Relaxed crystal structures

Bi2SnTe4 (R-3m), relaxed in r2SCAN:
{"group": "R-3m", "cell": {"a": 4.443, "c": 43.067}, "sites": [["Sn", "3a", 0, 0, 0], ["Bi", "6c", 0, 0, 0.4243], ["Te", "6c", 0, 0, 0.1302], ["Te", "6c", 0, 0, 0.2902]]}

GeNb2Te4 (P21/c), relaxed in r2SCAN:
{"group": "P2_1/c", "cell": {"a": 7.837, "b": 7.975, "c": 6.518, "beta": 105.93}, "sites": [["Ge", "2a", 0, 0, 0], ["Nb", "4e", -0.0003, 0.1594, 0.606], ["Te", "4e", 0.2503, 0.1152, 0.3692], ["Te", "4e", 0.7489, 0.1149, 0.2037]]}

GeTa2Te4 (P21/c), relaxed in r2SCAN:
{"group": "P2_1/c", "cell": {"a": 7.87, "b": 7.931, "c": 6.509, "beta": 106.01}, "sites": [["Ge", "2a", 0, 0, 0], ["Ta", "4e", -0.0003, 0.1582, 0.6062], ["Te", "4e", 0.2499, 0.1173, 0.3694], ["Te", "4e", 0.7493, 0.117, 0.2024]]}

Ta2SiTe4 (P21/c), relaxed in r2SCAN:
{"group": "P2_1/c", "cell": {"a": 7.902, "b": 7.894, "c": 6.371, "beta": 105.48}, "sites": [["Si", "2a", 0, 0, 0], ["Ta", "4e", -0.0002, 0.1611, 0.6037], ["Te", "4e", 0.2476, 0.1108, 0.3583], ["Te", "4e", 0.7519, 0.1107, 0.1942]]}

GeTa2Te4 (C2/c), relaxed in r2SCAN:
{"group": "C2/c", "cell": {"a": 15.875, "b": 7.935, "c": 6.505, "beta": 107.03}, "sites": [["Ge", "4c", 0.25, 0.25, 0], ["Ta", "8f", 0.2501, 0.4082, 0.6062], ["Te", "8f", 0.3749, 0.3669, 0.3749], ["Te", "8f", 0.1254, 0.3675, 0.1969]]}

GeTa2Te4 (Cmce), relaxed in r2SCAN:
{"group": "Cmce", "cell": {"a": 15.345, "b": 6.501, "c": 7.939}, "sites": [["Ge", "4a", 0, 0, 0], ["Ta", "8f", 0, 0.6065, 0.1581], ["Te", "16g", 0.1234, 0.2861, 0.1173]]}

YbBi2Te4 (I41/amd), relaxed in r2SCAN:
{"group": "I4_1/amd", "origin": 2, "cell": {"a": 9.907, "c": 9.938}, "sites": [["Yb", "4a", 0, 0.75, 0.125], ["Bi", "8d", 0, 0, 0.5], ["Te", "16h", 0, 0.0562, 0.1898]]}

Nb2SiTe4 (P21/c), relaxed in r2SCAN:
{"group": "P2_1/c", "cell": {"a": 7.857, "b": 7.949, "c": 6.388, "beta": 105.42}, "sites": [["Si", "2a", 0, 0, 0], ["Nb", "4e", -0.0002, 0.1619, 0.6034], ["Te", "4e", 0.2478, 0.1088, 0.3578], ["Te", "4e", 0.7517, 0.1088, 0.1956]]}
